Relaxed point defects in Lu2Mo3O12 (Pbcn)

Each is one defect in a periodic cell, named by the atoms that it adds and removes. Nearby atoms may have rearranged, and its site needn't be the most stable one. Unless it was free, the lattice is the bulk crystal's, which may come from another functional.

Ga in place of one Lu atom (GaLu7Mo12O48), relaxed in r2SCAN:
68
Lattice="0 9.877 0 0 0 9.9825 13.7534 0 0" pbc="T T T"
O 10.505 3.092 0.174
O 10.175 8.083 0.205
Ga 1.535 2.457 0.308
Lu 5.191 7.429 0.328
O 13.387 3.027 0.602
O 7.305 8.077 0.658
O 8.77 0.648 0.844
O 11.907 5.509 0.826
Mo 11.855 3.766 1.093
Mo 8.845 8.79 1.132
O 13.062 8.597 1.345
O 7.72 3.69 1.367
O 1.207 0.906 1.548
O 5.696 5.733 1.676
O 2.082 3.542 1.906
O 4.556 8.476 2.172
Mo 6.857 4.706 2.517
Mo 0.147 9.686 2.452
O 11.588 3.464 2.809
O 9.12 8.505 2.847
O 12.698 0.748 3.333
O 8.033 5.725 3.342
Mo 1.946 3.905 3.639
O 1.061 8.726 3.621
O 6.023 3.692 3.686
O 1.904 5.647 3.946
Mo 4.882 8.791 3.878
O 4.903 0.649 4.187
O 0.456 3.2 4.237
O 6.449 8.12 4.287
O 3.272 3.197 4.563
Lu 12.184 2.433 4.69
Lu 8.502 7.416 4.666
O 3.673 8.024 4.905
O 10.154 1.788 5.217
O 10.493 6.698 5.175
Lu 5.193 2.496 5.343
Lu 1.639 7.389 5.318
O 13.309 6.765 5.616
O 7.284 1.792 5.651
O 11.885 4.272 5.867
O 8.78 9.224 5.879
Mo 8.821 1.087 6.143
Mo 11.803 6.014 6.131
O 7.724 6.213 6.325
O 13.034 1.284 6.381
O 5.667 4.217 6.654
O 1.268 9.107 6.73
O 2.167 6.11 7.081
O 4.5 1.515 7.234
Mo 6.848 5.226 7.489
Mo 0.129 0.291 7.572
O 11.55 6.358 7.841
O 9.045 1.396 7.862
O 7.99 4.184 8.339
O 12.716 9.135 8.394
O 6.022 6.278 8.63
O 0.948 1.324 8.755
Mo 1.953 5.786 8.809
Mo 4.715 1.187 8.957
O 1.827 4.047 9.129
O 4.783 9.316 9.222
O 0.467 6.577 9.301
O 6.269 1.876 9.431
Lu 8.428 2.485 9.681
O 3.278 6.51 9.724
Lu 12.199 7.396 9.691
O 3.396 1.893 9.91

Ga in place of one Lu atom (GaLu7Mo12O48, charge +2), loosely relaxed in r2SCAN:
68
Lattice="0 9.877 0 0 0 9.9825 13.7534 0 0" pbc="T T T"
O 10.194 8.246 0.147
O 10.349 3.154 0.317
Lu 5.266 7.334 0.281
Ga 1.32 2.751 0.597
O 13.228 3.155 0.606
O 7.338 8.007 0.609
O 8.606 0.665 0.925
O 11.731 5.604 0.918
Mo 8.824 8.804 1.123
Mo 11.693 3.866 1.198
O 7.544 3.635 1.276
O 12.979 8.711 1.43
O 1.085 1.062 1.518
O 5.623 5.728 1.677
O 2.233 3.559 2.028
O 4.567 8.487 2.033
Mo 6.829 4.713 2.461
Mo 0.11 9.782 2.502
O 9.133 8.451 2.814
O 11.549 3.534 2.921
O 8.081 5.695 3.2
O 12.712 0.82 3.46
O 1.087 8.812 3.6
O 6.013 3.747 3.681
Mo 4.902 8.79 3.742
Mo 2.025 3.863 3.787
O 4.965 0.653 4.013
O 2.006 5.598 4.077
O 6.452 8.09 4.164
O 0.506 3.177 4.302
Lu 8.479 7.342 4.62
O 3.296 3.117 4.727
Lu 12.198 2.515 4.797
O 3.671 8.074 4.789
Lu 5.334 2.436 5.214
O 10.472 6.662 5.224
Lu 1.678 7.383 5.255
O 10.297 1.723 5.446
O 13.298 6.932 5.482
O 7.387 1.746 5.589
O 8.809 9.148 5.838
O 12.045 4.365 5.949
Mo 11.871 6.119 6.128
Mo 8.861 0.989 6.188
O 7.61 6.066 6.194
O 13.281 1.375 6.568
O 5.612 4.022 6.709
O 1.416 9.158 6.711
O 4.536 1.203 6.985
O 1.98 6.172 7.15
Mo 6.816 5.097 7.429
Mo 0.435 0.356 7.638
O 11.704 6.556 7.834
O 8.913 1.212 7.938
O 8 4.088 8.264
O 6.018 6.155 8.586
O 13.083 9.277 8.56
Mo 4.608 0.988 8.694
O 1.554 1.533 8.746
Mo 1.9 5.844 8.888
O 4.816 9.18 9.007
O 5.982 1.832 9.326
O 1.818 4.092 9.295
O 2.865 1.519 9.469
O 0.467 6.627 9.515
Lu 8.36 2.439 9.67
O 3.279 6.576 9.678
Lu 12.177 7.455 9.776

Ga in place of one Lu atom (GaLu7Mo12O48, charge -2), loosely relaxed in r2SCAN:
68
Lattice="0 9.877 0 0 0 9.9825 13.7534 0 0" pbc="T T T"
O 3.454 1.918 0.02
O 10.141 8.093 0.147
O 10.478 3.121 0.179
Ga 1.563 2.459 0.334
Lu 5.157 7.435 0.334
O 13.354 3.088 0.553
O 7.271 8.119 0.643
O 8.772 0.674 0.889
O 11.875 5.557 0.897
Mo 11.833 3.797 1.109
Mo 8.833 8.798 1.12
O 7.692 3.685 1.362
O 13.038 8.587 1.359
O 1.2 0.908 1.581
O 5.695 5.756 1.7
O 2.117 3.575 1.9
O 4.542 8.461 2.194
Mo 6.841 4.697 2.533
Mo 0.137 9.672 2.478
O 11.591 3.447 2.828
O 9.124 8.465 2.835
O 12.698 0.743 3.385
O 8.029 5.697 3.383
Mo 1.946 3.915 3.646
O 1.057 8.689 3.632
O 5.996 3.669 3.689
Mo 4.885 8.79 3.898
O 1.89 5.664 3.962
O 4.919 0.655 4.197
O 0.425 3.219 4.219
O 6.464 8.122 4.299
O 3.257 3.173 4.589
Lu 12.201 2.431 4.707
Lu 8.512 7.412 4.663
O 3.683 8.017 4.94
O 10.144 1.803 5.217
O 10.509 6.695 5.155
Lu 1.644 7.383 5.332
Lu 5.168 2.495 5.373
O 7.273 1.791 5.675
O 13.321 6.74 5.684
O 11.868 4.267 5.901
O 8.794 9.222 5.875
Mo 8.821 1.09 6.151
Mo 11.789 6.01 6.161
O 13.027 1.337 6.438
O 7.731 6.27 6.359
O 5.666 4.258 6.617
O 1.253 9.112 6.688
O 2.201 6.148 7.107
O 4.473 1.538 7.237
Mo 6.842 5.247 7.493
Mo 0.156 0.3 7.583
O 9.067 1.396 7.872
O 11.482 6.363 7.862
O 7.967 4.173 8.337
O 12.763 9.122 8.435
O 6.006 6.286 8.65
O 1.058 1.3 8.742
Mo 1.944 5.77 8.823
Mo 4.704 1.178 8.97
O 1.848 4.012 9.081
O 4.713 9.291 9.222
O 0.41 6.498 9.304
O 6.305 1.81 9.402
Lu 8.422 2.482 9.687
Lu 12.193 7.407 9.711
O 3.25 6.509 9.778

Ga in place of one Lu atom (GaLu7Mo12O48, charge -1, atomic moments summing to 0.9 μB), loosely relaxed in r2SCAN:
68
Lattice="0 9.877 0 0 0 9.9825 13.7534 0 0" pbc="T T T"
O 10.494 3.09 0.175
O 10.17 8.078 0.194
Ga 1.536 2.454 0.313
Lu 5.187 7.432 0.328
O 13.375 3.033 0.571
O 7.297 8.082 0.646
O 8.765 0.656 0.849
O 11.901 5.52 0.833
Mo 11.849 3.771 1.092
Mo 8.841 8.791 1.128
O 13.053 8.59 1.346
O 7.724 3.692 1.367
O 1.217 0.895 1.551
O 5.697 5.735 1.674
O 2.094 3.552 1.899
O 4.557 8.47 2.174
Mo 6.857 4.707 2.519
Mo 0.147 9.679 2.457
O 11.595 3.463 2.814
O 9.114 8.502 2.849
O 12.699 0.757 3.336
O 8.033 5.73 3.345
Mo 1.949 3.91 3.638
O 1.059 8.716 3.631
O 6.022 3.69 3.689
O 1.891 5.657 3.943
Mo 4.88 8.789 3.883
O 4.897 0.65 4.192
O 0.452 3.203 4.243
O 6.455 8.127 4.294
O 3.277 3.191 4.566
Lu 12.2 2.431 4.686
Lu 8.501 7.421 4.665
O 3.678 8.004 4.91
O 10.16 1.795 5.219
O 10.489 6.693 5.175
Lu 5.184 2.496 5.346
Lu 1.639 7.384 5.314
O 7.287 1.801 5.642
O 13.306 6.759 5.619
O 11.881 4.269 5.871
O 8.787 9.226 5.877
Mo 8.823 1.093 6.14
Mo 11.799 6.011 6.135
O 7.721 6.224 6.326
O 13.025 1.289 6.388
O 5.661 4.223 6.65
O 1.264 9.099 6.718
O 2.171 6.118 7.081
O 4.507 1.516 7.228
Mo 6.845 5.229 7.488
Mo 0.135 0.288 7.569
O 11.543 6.354 7.845
O 9.043 1.4 7.861
O 7.985 4.182 8.339
O 12.724 9.127 8.403
O 6.021 6.282 8.632
O 0.983 1.319 8.735
Mo 1.953 5.785 8.808
Mo 4.716 1.186 8.959
O 1.83 4.041 9.109
O 4.777 9.309 9.221
O 0.459 6.567 9.305
O 6.278 1.873 9.427
Lu 8.426 2.484 9.684
O 3.282 6.508 9.729
Lu 12.199 7.399 9.698
O 3.412 1.897 9.932

Ga in place of one Lu atom (GaLu7Mo12O48, charge +1, atomic moments summing to 0.8 μB), loosely relaxed in r2SCAN:
68
Lattice="0 9.877 0 0 0 9.9825 13.7534 0 0" pbc="T T T"
O 10.506 3.102 0.181
O 10.179 8.08 0.203
Ga 1.542 2.454 0.303
Lu 5.208 7.43 0.324
O 13.396 3.02 0.575
O 7.31 8.075 0.651
O 8.775 0.648 0.838
O 11.931 5.506 0.83
Mo 11.863 3.762 1.092
Mo 8.848 8.79 1.128
O 13.061 8.609 1.344
O 7.721 3.693 1.362
O 1.219 0.91 1.532
O 5.692 5.729 1.666
O 2.073 3.521 1.904
O 4.567 8.476 2.163
Mo 6.854 4.709 2.511
Mo 0.157 9.685 2.45
O 11.618 3.454 2.805
O 9.122 8.502 2.842
O 12.726 0.761 3.334
O 8.029 5.728 3.339
Mo 1.951 3.892 3.646
O 1.075 8.724 3.607
O 6.019 3.697 3.682
O 1.901 5.634 3.947
Mo 4.886 8.788 3.871
O 4.888 0.646 4.186
O 0.468 3.183 4.249
O 6.459 8.131 4.281
O 3.279 3.191 4.561
Lu 12.182 2.435 4.705
Lu 8.509 7.422 4.666
O 3.68 8.005 4.891
O 10.162 1.791 5.218
O 10.49 6.686 5.183
Lu 5.209 2.489 5.336
Lu 1.646 7.387 5.306
O 7.29 1.788 5.634
O 13.309 6.783 5.583
O 11.909 4.275 5.864
O 8.793 9.224 5.879
Mo 8.826 1.088 6.138
Mo 11.817 6.019 6.121
O 7.722 6.204 6.312
O 13.032 1.272 6.387
O 5.66 4.215 6.644
O 1.268 9.1 6.726
O 2.146 6.122 7.089
O 4.517 1.513 7.232
Mo 6.845 5.223 7.481
Mo 0.137 0.287 7.569
O 11.593 6.365 7.836
O 9.039 1.402 7.857
O 7.979 4.181 8.338
O 12.734 9.139 8.415
O 6.015 6.28 8.617
O 0.969 1.322 8.753
Mo 1.954 5.795 8.815
Mo 4.722 1.186 8.951
O 1.821 4.046 9.137
O 4.772 9.318 9.218
O 0.473 6.577 9.335
O 6.272 1.868 9.441
Lu 8.43 2.483 9.677
O 3.286 6.509 9.718
Lu 12.189 7.396 9.692
O 3.395 1.903 9.901
